Relaxed surfaces of Ag2HgF5 (C2/c)

Miller indices refer to the conventional cell with roughly a = 15.3 Å, b = 5.6 Å, c = 6.0 Å, beta = 92.9°. A slab's termination, or an adsorbate's site, needn't be the most stable one. Unless it was free, the lattice is the bulk crystal's, which may come from another functional.

A (112) slab (32 Ag, 80 F and 16 Hg atoms, net moment 2.7 μB), relaxed in r2SCAN with the first 40 atoms held:
128
Lattice="7.8259 0 0 -3.7849 12.0267 0 0 0 34.782" pbc="T T F"
Hg -2.286 9.14 14.23
Ag 2.059 4.015 14.41
F -0.925 7.54 14.569
F 0.798 1.914 14.788
F 4.129 6.052 14.877
F 5.792 0.563 15.173
Ag 2.144 10.408 15.268
F 1.688 8.158 15.374
Hg -1.384 5.391 15.51
F 3.371 2.624 15.645
Ag 2.915 0.375 15.751
F -0.733 10.219 15.846
F 0.93 4.731 16.143
F 4.261 8.868 16.231
F 5.984 3.242 16.45
Ag 2.999 6.768 16.609
Hg -0.481 1.643 16.789
Ag 0.08 8.545 16.969
F 0.88 0.043 17.128
F -1.181 6.444 17.347
F 2.149 10.582 17.435
F 3.813 5.093 17.732
Ag 3.95 2.911 17.827
F 3.493 0.662 17.933
Hg 4.463 9.921 18.068
F 1.392 7.154 18.204
Ag 0.935 4.905 18.31
F 1.072 2.722 18.405
F -1.049 9.26 18.701
F 6.066 1.371 18.79
F 4.005 7.772 19.009
Ag 1.02 11.298 19.168
Hg 5.366 6.173 19.348
Ag 1.886 1.048 19.528
F -1.099 4.573 19.687
F -3.161 10.974 19.906
F 3.955 3.085 19.994
F 1.833 9.623 20.291
Ag 1.97 7.441 20.386
F 1.514 5.192 20.492
F -1.132 4.53 7.27
Ag 4.346 8.662 7.673
F 3.693 10.776 7.682
Hg 0.556 3.677 7.943
F 3.636 6.442 7.886
F 1.732 8.74 8.073
Ag 1.591 10.789 8.147
F 5.159 0.802 8.203
F 2.405 2.925 8.339
F -1.548 7.499 8.471
Ag 5.2 5.215 8.837
F -0.637 10.664 8.842
F 0.167 1.442 8.918
Hg 1.641 0.041 9.009
Ag 2.241 7.034 9.38
F 1.104 5.072 9.801
F 6.125 3.552 9.905
F 4.169 8.918 9.989
Ag 5.872 1.396 10.147
Hg -1.244 8.421 10.291
Ag 2.98 3.355 10.551
F 3.73 5.538 10.566
F 1.88 11.199 10.557
F 3.159 1.15 10.745
F 1.116 7.836 10.969
F -3.177 11.662 11.171
F -1.586 6.347 11.481
Ag 3.129 9.729 11.633
Hg -0.287 4.682 11.657
Ag 0.214 11.589 11.938
F 1.007 3.02 12.002
F -1.019 9.422 12.105
F 6.152 1.632 12.254
Ag 4.129 5.862 12.717
F 3.637 3.623 12.822
F 3.886 8.065 12.763
Hg 0.582 0.881 12.903
F 1.523 10.192 13.131
Ag 1.04 7.879 13.177
F 1.306 5.691 13.294
F 2.825 0.174 13.605
F 6.251 4.356 13.667
F 4.186 10.741 13.91
Ag 5.007 2.27 14.05
Hg 6.313 2.432 20.627
F -0.571 11.756 20.795
Ag -1.063 9.47 20.884
F -0.978 7.237 21.064
F 0.688 1.684 21.264
F 4.02 5.986 21.327
F 5.808 0.326 21.531
Ag 2.836 3.796 21.751
Hg 3.401 10.758 21.893
Ag -0.081 5.625 22.11
F 5.963 3.839 22.23
F 4.734 9.123 22.18
F 1.886 7.606 22.571
F 3.699 2.173 22.992
Ag 0.054 12.013 22.958
F 0.906 4.044 23.127
Hg 4.306 6.996 23.138
F -0.535 9.793 23.113
Ag 1.016 1.856 23.518
F -2.887 11.683 23.679
F 2.125 10.41 23.82
F -1.296 5.925 23.946
F 3.401 4.881 24.012
Hg 5.38 3.626 24.29
Ag 0.821 8.372 24.291
F 6.612 1.678 24.488
Ag -1.97 10.14 24.774
F 4.526 7.931 24.98
F 0.043 12.019 25.124
Ag 1.805 4.855 25.413
F 1.881 6.932 25.524
F 1.733 2.722 25.642
Hg 2.465 11.646 25.609
F -0.804 8.663 25.719
Ag 3.817 1.974 26.242
Ag -1.623 6.454 26.2
F 4.935 4.134 26.346
F 4.407 10.569 26.284
F 0.101 4.907 26.63
Ag -0.659 2.832 26.721
F 1.764 9.607 26.652
Hg 3.314 8.412 27.107
F 5.803 1.135 27.166
F 4.729 7.2 27.819

A (112) slab (24 Ag, 60 F and 12 Hg atoms, net moment 2.7 μB), relaxed in r2SCAN with the first 47 atoms held:
96
Lattice="7.8259 0 0 -3.7849 12.0267 0 0 0 30.8684" pbc="T T F"
F 3.545 5.591 11.731
Ag 3.089 3.342 11.837
F 3.225 1.159 11.932
F 1.104 7.697 12.229
F -3.391 11.835 12.318
F -1.668 6.209 12.536
Ag 3.173 9.734 12.695
Hg -0.307 4.61 12.875
Ag 0.254 11.511 13.056
F 1.054 3.01 13.214
F -1.007 9.411 13.433
F 6.108 1.522 13.522
F 3.987 8.06 13.818
Ag 4.124 5.878 13.913
F 3.667 3.628 14.02
Hg 0.596 0.861 14.155
F 1.566 10.121 14.29
Ag 1.109 7.871 14.396
F 1.246 5.689 14.491
F 2.909 0.201 14.788
F 6.24 4.338 14.877
F 4.179 10.739 15.095
Ag 4.979 2.238 15.254
Hg -2.286 9.14 15.434
Ag 2.059 4.015 15.614
F -0.925 7.54 15.773
F 0.798 1.914 15.992
F 4.129 6.052 16.081
F 5.792 0.563 16.377
Ag 2.144 10.408 16.472
F 1.688 8.158 16.578
Hg -1.384 5.391 16.714
F 3.371 2.624 16.849
Ag 2.915 0.375 16.955
F -0.733 10.219 17.05
F 0.93 4.731 17.347
F 4.261 8.868 17.435
F 5.984 3.242 17.654
Ag 2.999 6.768 17.813
Hg -0.481 1.643 17.993
Ag 0.08 8.545 18.173
F 0.88 0.043 18.332
F -1.181 6.444 18.551
F 2.149 10.582 18.639
F 3.813 5.093 18.936
Ag 3.95 2.911 19.031
F 3.493 0.662 19.137
F 0.587 2.444 7.43
Ag 7.63 0.546 7.961
F 3.342 10.491 8.168
F -1.421 4.712 8.682
Ag 4.451 8.643 8.77
F 3.7 6.429 9.041
Hg 0.613 3.807 9.057
F 5.454 0.63 9.275
Ag 1.375 10.597 9.253
F 1.307 8.55 9.353
F 2.641 2.868 9.802
F -1.586 7.554 9.766
F -0.825 10.797 10.039
Ag 5.059 5.196 10.155
Hg 1.699 0.394 10.265
F 0.151 1.769 10.328
Ag 2.234 7.038 10.538
F 0.88 5.036 10.794
F 4.255 9.147 10.992
Ag 5.882 1.315 11.349
F 5.832 3.61 11.342
Hg -1.235 8.431 11.59
F 1.773 10.988 11.568
Hg 4.511 9.85 19.233
F 1.503 7.311 19.307
Ag 1.192 4.936 19.519
F 1.221 2.623 19.56
F -0.931 9.202 19.928
F 6.123 1.281 20.022
Ag 1.093 11.259 20.406
F -0.858 4.42 20.549
Hg 5.356 5.763 20.604
Ag 1.996 1.038 20.709
F 4.188 7.498 20.836
F -3.064 10.772 21.043
F 4.405 3.499 21.068
F 1.747 5.613 21.571
Ag 2.074 7.661 21.624
F 2.169 9.731 21.62
F -0.561 11.744 21.784
Hg 6.368 2.43 21.861
Ag -1.26 9.516 22.118
F 0.593 1.319 22.242
F 0.103 7.76 22.562
Ag -0.49 5.719 22.832
F 5.792 0.328 22.879
Hg 3.615 11.208 23.214
F 6.52 3.876 23.435
F -2.748 9.98 23.813

A (510) slab (32 Ag, 80 F and 16 Hg atoms), relaxed in r2SCAN with the first 58 atoms held:
128
Lattice="5.918 0 0 -0.46 31.4389 0 0 0 24.7555" pbc="T T F"
F 4.518 7.37 10.85
F 3.424 13.751 10.846
Ag 5.211 14.987 10.756
F 4.288 23.089 10.85
F 3.194 29.471 10.846
Ag 4.981 30.706 10.756
F 4.209 1.196 10.946
F 3.979 16.916 10.946
F 4.762 4.411 11.02
F 4.532 20.13 11.02
F 1.559 6.948 11.071
Hg 2.614 8.796 11.083
F 3.669 10.643 11.095
F 0.466 13.18 11.146
F 1.329 22.668 11.071
Hg 2.384 24.515 11.083
F 3.439 26.362 11.095
F 0.236 28.9 11.146
F 1.249 0.676 11.22
F 1.019 16.395 11.22
F 1.804 3.84 11.321
F 0.71 10.221 11.317
F 1.574 19.559 11.321
F 0.48 25.941 11.317
Ag 0.017 2.605 11.411
Ag -0.213 18.324 11.411
Ag 2.252 12.405 12.112
Ag 2.022 28.124 12.112
Hg 5.573 6.332 12.378
Hg 5.343 22.051 12.378
Ag 2.976 0.259 12.643
Ag 2.746 15.978 12.643
Ag 5.211 10.059 13.345
Ag 4.981 25.778 13.345
F 4.518 2.442 13.439
F 3.424 8.823 13.435
F 4.288 18.161 13.439
F 3.194 24.543 13.435
F 3.979 11.988 13.535
F 3.749 27.707 13.535
F 4.532 15.202 13.609
F 4.302 30.922 13.609
F 1.559 2.02 13.66
Hg 2.614 3.868 13.672
F 3.669 5.715 13.684
F 0.466 8.253 13.735
F 1.329 17.74 13.66
Hg 2.384 19.587 13.672
F 3.439 21.434 13.684
F 0.236 23.972 13.735
F 1.019 11.467 13.809
F 0.789 27.187 13.809
F 0.71 5.293 13.906
F 1.574 14.632 13.909
F 0.48 21.013 13.906
F 1.344 30.351 13.909
Ag 5.705 13.396 14
Ag 5.475 29.116 14
F 3.245 30.92 7.21
Hg 5.253 0.732 7.413
F 0.896 2.002 7.493
Ag 3.019 10.249 8.134
Ag 2.649 26.096 8.187
F 4.037 2.587 8.323
F 1.423 11.857 8.275
F 4.318 12.179 8.318
F 0.935 27.534 8.269
F 4.091 21.635 8.368
F 3.785 28.144 8.42
F 4.427 5.967 8.461
F 4.854 9.132 8.547
F 3.531 18.612 8.545
Ag 5.223 19.827 8.532
F 3.706 15.473 8.561
F 0.851 21.259 8.649
F 4.524 25.026 8.581
Ag 5.756 3.902 8.68
F 1.254 5.581 8.702
Ag 0.053 7.352 8.733
Hg 2.486 13.674 8.687
F 0.965 15.336 8.741
F 0.461 30.784 8.711
F 1.682 8.634 8.754
F 0.648 18.28 8.81
Ag -0.279 23.162 8.767
F 1.414 24.401 8.768
Hg 2.112 29.498 8.78
Ag 2.258 16.993 8.869
Ag 2.301 1.902 9.536
Hg 5.576 11.246 9.791
Hg 5.264 27.02 9.792
Ag 3.019 5.212 9.982
Ag 2.674 20.88 9.984
Ag 2.324 7.503 14.771
Ag 1.98 23.171 14.773
Hg 5.652 1.363 14.963
Hg 5.34 17.137 14.965
Ag 2.698 26.484 15.221
F 4.348 10.102 15.947
Ag 2.739 11.39 15.889
F 3.586 3.982 15.987
Ag 5.278 5.221 15.989
F 4.033 13.045 16.015
F 3.317 19.749 16.001
Ag 4.945 21.031 16.022
F 4.075 29.034 16.044
Hg 2.427 30.324 15.975
F 4.147 7.124 16.106
Hg 2.513 14.709 16.068
F 3.744 22.802 16.053
Ag 5.161 24.48 16.076
F 0.475 3.357 16.175
Ag 5.692 8.556 16.224
F 1.465 9.772 16.211
F 1.292 12.91 16.194
F 0.144 19.251 16.21
F 1.214 0.24 16.336
F 0.572 22.415 16.294
F 0.907 6.748 16.387
F 0.68 16.204 16.438
F 0.963 25.794 16.432
F 4.063 0.848 16.486
F 3.575 16.526 16.48
Ag 2.35 2.287 16.568
Ag 1.979 18.134 16.622
F 4.103 26.378 17.263
Hg -0.255 27.65 17.343
F 1.292 28.9 17.543

A (221) slab (40 Ag, 100 F and 20 Hg atoms), relaxed in r2SCAN with the first 62 atoms held:
160
Lattice="14.3799 0 0 -7.6376 14.1258 0 0 0 26.4959" pbc="T T F"
F 8.116 2.865 11.219
F -2.893 9.928 11.219
F 5.542 6.448 11.306
F -5.467 13.511 11.306
Ag 7.01 4.846 11.391
Ag -3.999 11.909 11.391
F 11.858 3.839 11.549
F 0.849 10.902 11.549
Ag 3.857 4.064 11.661
Ag 7.228 11.127 11.661
F 4.58 1.373 11.795
F 7.951 8.436 11.795
F 13.943 0.788 11.943
F 2.934 7.851 11.943
Hg -0.259 3.266 12.062
Hg 3.112 10.329 12.062
F -0.081 5.744 12.182
F 3.29 12.807 12.182
F 9.283 5.159 12.329
F -1.726 12.222 12.329
Ag 10.006 2.468 12.464
Ag -1.003 9.531 12.464
F 2.005 2.694 12.575
F 5.376 9.757 12.575
Ag 6.853 1.686 12.733
Ag -4.156 8.749 12.733
F 8.32 0.084 12.818
F -2.688 7.147 12.818
F 5.747 3.667 12.906
F -5.262 10.73 12.906
Hg 2.763 0.823 13.248
Hg 6.134 7.886 13.248
F 3.15 5.042 13.59
F 6.521 12.105 13.59
F 11.585 1.563 13.677
F 0.576 8.626 13.677
Ag 2.044 7.024 13.763
Ag 5.415 14.087 13.763
F 6.892 6.016 13.921
F -4.117 13.079 13.921
Ag -1.109 6.241 14.032
Ag 2.262 13.304 14.032
F -0.386 3.551 14.167
F 2.985 10.614 14.167
F 8.977 2.965 14.314
F -2.031 10.028 14.314
Hg 9.155 5.444 14.434
Hg -1.853 12.506 14.434
F 5.962 0.859 14.553
F 9.333 7.922 14.553
F 0.946 0.274 14.701
F 4.317 7.336 14.701
Ag 5.04 4.646 14.835
Ag -5.969 11.709 14.835
F 11.419 4.871 14.947
F 0.41 11.934 14.947
Ag 1.887 3.863 15.104
Ag 5.258 10.926 15.104
F 3.355 2.262 15.19
F 6.726 9.325 15.19
F 0.781 5.845 15.277
F 4.152 12.908 15.277
F -2.016 7.4 7.11
F -1.235 3.443 7.41
Hg -1.552 5.463 7.403
F 8.41 7.494 7.614
F 5.455 0.849 7.663
F 0.924 5.381 7.827
Ag 9.27 5.504 7.86
F 4.603 12.274 7.949
F 7.965 3.473 7.956
Ag -1.199 13.139 8.087
Ag 6.24 4.666 8.334
Hg 1.685 3.666 8.519
F 4.663 6.035 8.526
F -3.714 10.069 8.453
Hg 5.312 10.551 8.649
Ag -4.919 11.697 8.59
F -6.22 13.298 8.56
F -0.258 11.384 8.743
F 10.849 4.224 8.771
F 13.06 0.675 9.147
Ag 8.687 1.715 9.098
F 2.426 1.894 9.106
Ag 12.02 2.485 9.081
F 2.138 7.831 9.12
Ag -2.237 8.662 9.142
Ag 1.066 9.746 9.1
F 5.721 8.677 9.258
F -3.158 12.865 9.42
F 1.777 13.683 9.353
F 7.789 10.523 9.533
Hg 4.639 1.153 9.646
F -1.465 6.354 9.587
Hg 8.091 8.16 9.622
F 8.055 5.744 9.815
F 4.941 3.499 9.855
F 3.184 10.442 9.93
F -0.144 3.091 9.972
Ag 3.786 13.18 10.014
Ag 3.888 7.124 10.134
Ag 0.474 0.099 10.167
F -4.081 7.554 10.242
F 6.898 0.485 10.294
Ag 0.762 6.622 10.403
F 10.728 1.626 10.535
F 2.235 5.035 10.544
F -0.322 8.563 10.615
F 5.592 12.186 10.632
Hg 11.107 5.7 10.901
Hg 0.196 12.796 10.914
Hg 12.073 2.977 15.581
Hg 1.162 10.072 15.596
F 6.675 3.586 15.865
F -1.79 7.208 15.882
F 9.178 0.02 15.963
F -4.348 10.736 15.953
Ag -2.874 9.149 16.093
F 13.008 1.162 16.2
Ag 5.052 1.547 16.329
F 1.97 8.216 16.251
Ag 8.379 8.648 16.362
Ag 8.481 2.592 16.482
F -1.972 12.689 16.523
F 9.083 5.328 16.566
F 7.328 12.272 16.642
F 4.209 10.029 16.678
Hg 0.886 0.492 16.851
Hg 4.177 7.613 16.875
F -0.647 9.416 16.907
F 4.477 5.249 16.963
F 10.491 2.091 17.142
F 1.048 2.904 17.079
F 6.547 7.094 17.233
F 6.847 0.973 17.349
Ag -3.179 6.026 17.396
Ag 0.127 7.109 17.351
F -4.253 7.939 17.376
Ag 0.246 13.286 17.414
F -4.541 13.877 17.4
Ag 3.582 14.061 17.398
F 1.416 11.544 17.725
F -1.853 4.39 17.752
Hg 6.956 5.221 17.848
F 4.108 2.473 17.936
Ag 2.807 4.073 17.906
F 1.603 5.702 18.042
F 7.6 9.735 17.97
Hg -3.797 12.103 17.977
Ag 6.024 11.106 18.16
Ag -0.915 2.634 18.408
F 7.664 3.5 18.549
F 4.301 12.303 18.538
Ag 3.004 10.27 18.641
F -3.032 10.387 18.663
F 0.063 0.795 18.831
F 3.865 8.279 18.883
Hg -0.556 10.307 19.091
F -0.879 12.326 19.086
F -0.088 8.371 19.384
